Relaxed structures: Fm-3m SrO(100) on Fd-3m MgIn2S4(100)

9 cells of SrO(100) on 2 of MgIn2S4(100), with [01-1] along [001]; the film is strained by −1.5% and −1.5% in the plane and +1.0% along its normal. The learned potential PET-MAD placed the film on the substrate, for up to three pairs of terminations. DFT then relaxed up to 6 Å on each side of the interface, with the rest of the substrate held and the rest of the film rigid, and the same atoms of each slab alone.

The interface (28 In, 14 Mg, 63 O, 56 S and 63 Sr atoms), relaxed in r2SCAN+rVV10:
224
Lattice="7.6116 7.6116 0 -7.6116 7.6116 0 0 0 51.2" pbc="T T F"
S -1.969 8.127 6.671
S 5.643 8.127 6.671
S 2.024 3.241 7.118
S 2.024 10.852 7.118
In -3.771 9.385 7.442
In 3.841 9.384 7.442
Mg -1.042 7.675 8.809
Mg 6.57 7.675 8.809
In 1.961 3.844 9.56
S -3.677 5.583 9.561
S 3.935 5.583 9.561
In 1.961 11.455 9.56
S -0.015 5.63 9.815
S -0.015 13.241 9.815
S -0.105 2.088 9.922
S -0.105 9.7 9.922
S -3.714 9.556 9.977
S 3.897 9.556 9.977
In -1.958 3.881 10.175
In -1.958 11.492 10.175
Mg -3.769 7.392 11.216
Mg 3.842 7.392 11.216
S 1.859 3.845 12.305
S 1.859 11.456 12.305
In 0.074 1.936 12.506
In 0.106 5.737 12.499
In 0.074 9.547 12.506
In 0.106 13.349 12.499
S -5.771 7.635 12.586
S -1.729 7.595 12.581
S 1.84 7.635 12.586
S 5.882 7.595 12.581
S -1.71 3.853 12.651
S -1.71 11.465 12.651
Mg -3.806 3.806 13.857
Mg 3.806 3.806 13.857
S 0 1.8 15.13
S 0 5.811 15.13
S 0 9.412 15.13
S 0 13.423 15.13
In -5.709 7.612 15.203
In -1.903 7.612 15.203
In 1.903 7.612 15.203
In 5.709 7.612 15.203
S -3.806 5.812 15.275
S 3.806 5.811 15.275
S -3.806 9.412 15.275
S 3.806 9.412 15.275
Mg 0 3.806 16.548
Mg 0 11.417 16.548
S -5.606 7.612 17.821
S -2.006 7.612 17.821
S 2.006 7.612 17.821
S 5.606 7.612 17.821
In -3.806 5.709 17.894
In 3.806 5.709 17.894
In -3.806 9.514 17.894
In 3.806 9.514 17.894
S -2.006 3.806 17.966
S 2.006 3.806 17.966
S -2.006 11.417 17.966
S 2.006 11.417 17.966
Mg 0 0 19.239
Mg 0 7.612 19.239
S -0.038 9.689 20.444
S -0.033 2.094 20.458
S -3.823 5.626 20.487
S 3.788 5.606 20.505
S -3.807 9.673 20.527
S 3.828 9.664 20.522
In -1.92 3.91 20.631
In 1.857 3.881 20.602
In -1.925 11.475 20.591
In 1.876 11.467 20.581
S -0.052 13.266 20.745
S -0.015 5.691 20.819
Mg -3.545 7.609 21.825
Mg 3.93 7.594 21.858
In -0.131 1.917 22.949
In 0.024 9.444 22.933
S -5.751 7.722 23.009
S 1.737 11.38 23.136
S 1.711 3.73 23.221
S -1.816 11.369 23.25
S -1.865 3.8 23.274
S 1.952 7.81 23.289
In -0.114 13.372 23.414
S 5.808 7.749 23.485
S -1.771 7.771 23.486
In 0.088 5.891 23.555
Mg 3.679 10.067 23.997
Mg -3.85 10.243 24.077
In -5.484 7.463 25.453
S 0.551 13.38 25.869
S 0.346 6.009 26.056
S -4.214 9.261 26.221
S 3.486 9.536 26.284
In 1.915 7.776 26.529
O 1.905 7.82 28.599
Sr 1.989 10.534 28.95
Sr -0.573 12.98 28.937
Sr 1.934 5.231 29.019
Sr -0.693 7.856 29.014
Sr 4.596 7.934 28.974
Sr -3.122 10.41 28.999
Sr -0.583 2.829 29.051
Sr -3.103 5.344 29.065
O 4.477 5.376 29.071
Sr -5.641 7.919 29.086
O 7.037 7.905 29.132
O -0.554 10.403 29.076
O 1.975 12.985 29.125
O 1.943 2.817 29.208
O -0.585 5.347 29.207
O -3.116 7.863 29.201
O 4.523 10.452 29.232
O 4.459 7.883 31.547
O 1.953 10.391 31.546
O -0.57 2.807 31.62
Sr 1.963 2.815 31.644
Sr -0.583 5.345 31.634
O -3.124 5.359 31.621
O 1.965 5.389 31.569
Sr 4.507 5.351 31.572
O -5.656 7.887 31.613
Sr -3.115 7.892 31.64
O -0.541 7.893 31.562
Sr 1.959 7.89 31.627
Sr 7.03 7.885 31.612
O -3.108 10.431 31.585
Sr -0.575 10.436 31.571
Sr 4.496 10.428 31.633
O -0.577 12.965 31.571
Sr 1.952 12.961 31.61
Sr -0.578 2.815 34.202
O 1.96 2.815 34.202
Sr -3.115 5.352 34.202
O -0.578 5.352 34.202
Sr 1.96 5.352 34.202
O 4.497 5.352 34.202
Sr -5.652 7.889 34.202
O -3.115 7.889 34.202
Sr -0.578 7.889 34.202
O 1.96 7.889 34.202
Sr 4.497 7.889 34.202
O 7.034 7.889 34.202
Sr -3.115 10.427 34.202
O -0.578 10.427 34.202
Sr 1.96 10.427 34.202
O 4.497 10.427 34.202
Sr -0.578 12.964 34.202
O 1.96 12.964 34.202
O -0.578 2.815 36.802
Sr 1.96 2.815 36.802
O -3.115 5.352 36.802
Sr -0.578 5.352 36.802
O 1.96 5.352 36.802
Sr 4.497 5.352 36.802
O -5.652 7.889 36.802
Sr -3.115 7.889 36.802
O -0.578 7.889 36.802
Sr 1.96 7.889 36.802
O 4.497 7.889 36.802
Sr 7.034 7.889 36.802
O -3.115 10.427 36.802
Sr -0.578 10.427 36.802
O 1.96 10.427 36.802
Sr 4.497 10.427 36.802
O -0.578 12.964 36.802
Sr 1.96 12.964 36.802
Sr -0.578 2.815 39.402
O 1.96 2.815 39.402
Sr -3.115 5.352 39.402
O -0.578 5.352 39.402
Sr 1.96 5.352 39.402
O 4.497 5.352 39.402
Sr -5.652 7.889 39.402
O -3.115 7.889 39.402
Sr -0.578 7.889 39.402
O 1.96 7.889 39.402
Sr 4.497 7.889 39.402
O 7.034 7.889 39.402
Sr -3.115 10.427 39.402
O -0.578 10.427 39.402
Sr 1.96 10.427 39.402
O 4.497 10.427 39.402
Sr -0.578 12.964 39.402
O 1.96 12.964 39.402
O -0.579 2.814 41.997
Sr 1.96 2.815 42.001
O -3.116 5.351 41.997
Sr -0.578 5.352 42.001
O 1.958 5.351 41.997
Sr 4.497 5.352 42.001
O -5.653 7.888 41.997
Sr -3.115 7.889 42.001
O -0.579 7.888 41.997
Sr 1.96 7.889 42.001
O 4.495 7.888 41.997
Sr 7.034 7.889 42.001
O -3.116 10.425 41.997
Sr -0.578 10.426 42.001
O 1.958 10.425 41.997
Sr 4.497 10.426 42.001
O -0.579 12.963 41.997
Sr 1.96 12.964 42.001
O 1.958 2.808 44.498
O -0.579 5.345 44.498
O 4.495 5.345 44.498
O -3.116 7.883 44.498
O 1.958 7.883 44.498
O 7.033 7.882 44.498
O -0.579 10.42 44.498
O 4.495 10.42 44.498
O 1.958 12.957 44.498
Sr -0.579 2.812 44.576
Sr -3.116 5.349 44.576
Sr 1.959 5.349 44.576
Sr -5.653 7.887 44.576
Sr -0.579 7.886 44.576
Sr 4.496 7.886 44.576
Sr -3.116 10.424 44.576
Sr 1.959 10.424 44.576
Sr -0.579 12.961 44.576

The strained slab of Fm-3m SrO(100) alone (63 O and 63 Sr atoms), relaxed in r2SCAN+rVV10:
126
Lattice="7.6116 7.6116 0 -7.6116 7.6116 0 0 0 28.8" pbc="T T F"
Sr -0.572 2.808 6.644
Sr -3.109 5.345 6.644
Sr 1.965 5.345 6.644
Sr -5.647 7.882 6.644
Sr -0.572 7.882 6.644
Sr 4.502 7.882 6.644
Sr -3.109 10.419 6.644
Sr 1.965 10.419 6.644
Sr -0.572 12.957 6.644
O 1.965 2.807 6.707
O -0.572 5.344 6.707
O 4.502 5.344 6.707
O -3.109 7.881 6.707
O 1.965 7.881 6.707
O 7.04 7.881 6.707
O -0.572 10.418 6.707
O 4.502 10.418 6.707
O 1.965 12.956 6.707
O -0.572 2.808 9.185
Sr 1.965 2.809 9.212
O -3.109 5.346 9.185
Sr -0.572 5.346 9.212
O 1.965 5.346 9.185
Sr 4.502 5.346 9.212
O -5.646 7.883 9.185
Sr -3.109 7.883 9.212
O -0.572 7.883 9.185
Sr 1.965 7.883 9.212
O 4.502 7.883 9.185
Sr 7.04 7.883 9.212
O -3.109 10.42 9.185
Sr -0.572 10.42 9.212
O 1.965 10.42 9.185
Sr 4.502 10.42 9.212
O -0.572 12.957 9.185
Sr 1.965 12.957 9.212
Sr -0.571 2.81 11.8
O 1.966 2.81 11.8
Sr -3.108 5.347 11.8
O -0.571 5.347 11.8
Sr 1.966 5.347 11.8
O 4.503 5.347 11.8
Sr -5.646 7.884 11.8
O -3.108 7.884 11.8
Sr -0.571 7.884 11.8
O 1.966 7.884 11.8
Sr 4.503 7.884 11.8
O 7.04 7.884 11.8
Sr -3.108 10.421 11.8
O -0.571 10.421 11.8
Sr 1.966 10.421 11.8
O 4.503 10.421 11.8
Sr -0.571 12.959 11.8
O 1.966 12.959 11.8
O -0.571 2.81 14.4
Sr 1.966 2.81 14.4
O -3.108 5.347 14.4
Sr -0.571 5.347 14.4
O 1.966 5.347 14.4
Sr 4.503 5.347 14.4
O -5.646 7.884 14.4
Sr -3.108 7.884 14.4
O -0.571 7.884 14.4
Sr 1.966 7.884 14.4
O 4.503 7.884 14.4
Sr 7.04 7.884 14.4
O -3.108 10.421 14.4
Sr -0.571 10.421 14.4
O 1.966 10.421 14.4
Sr 4.503 10.421 14.4
O -0.571 12.959 14.4
Sr 1.966 12.959 14.4
Sr -0.571 2.81 17
O 1.966 2.81 17
Sr -3.108 5.347 17
O -0.571 5.347 17
Sr 1.966 5.347 17
O 4.503 5.347 17
Sr -5.646 7.884 17
O -3.108 7.884 17
Sr -0.571 7.884 17
O 1.966 7.884 17
Sr 4.503 7.884 17
O 7.04 7.884 17
Sr -3.108 10.421 17
O -0.571 10.421 17
Sr 1.966 10.421 17
O 4.503 10.421 17
Sr -0.571 12.959 17
O 1.966 12.959 17
O -0.573 2.809 19.595
Sr 1.966 2.81 19.599
O -3.11 5.346 19.595
Sr -0.571 5.347 19.599
O 1.964 5.346 19.595
Sr 4.503 5.347 19.599
O -5.647 7.883 19.595
Sr -3.108 7.884 19.599
O -0.573 7.883 19.595
Sr 1.966 7.884 19.599
O 4.502 7.883 19.595
Sr 7.04 7.884 19.599
O -3.11 10.42 19.595
Sr -0.571 10.421 19.599
O 1.964 10.42 19.595
Sr 4.503 10.421 19.599
O -0.573 12.957 19.595
Sr 1.966 12.958 19.599
O 1.965 2.803 22.097
O -0.573 5.34 22.097
O 4.502 5.34 22.097
O -3.11 7.877 22.097
O 1.965 7.877 22.097
O 7.039 7.877 22.097
O -0.573 10.415 22.097
O 4.502 10.415 22.097
O 1.965 12.952 22.097
Sr -0.572 2.807 22.174
Sr -3.109 5.344 22.174
Sr 1.965 5.344 22.174
Sr -5.647 7.881 22.174
Sr -0.572 7.881 22.174
Sr 4.502 7.881 22.174
Sr -3.109 10.418 22.174
Sr 1.965 10.418 22.174
Sr -0.572 12.956 22.174
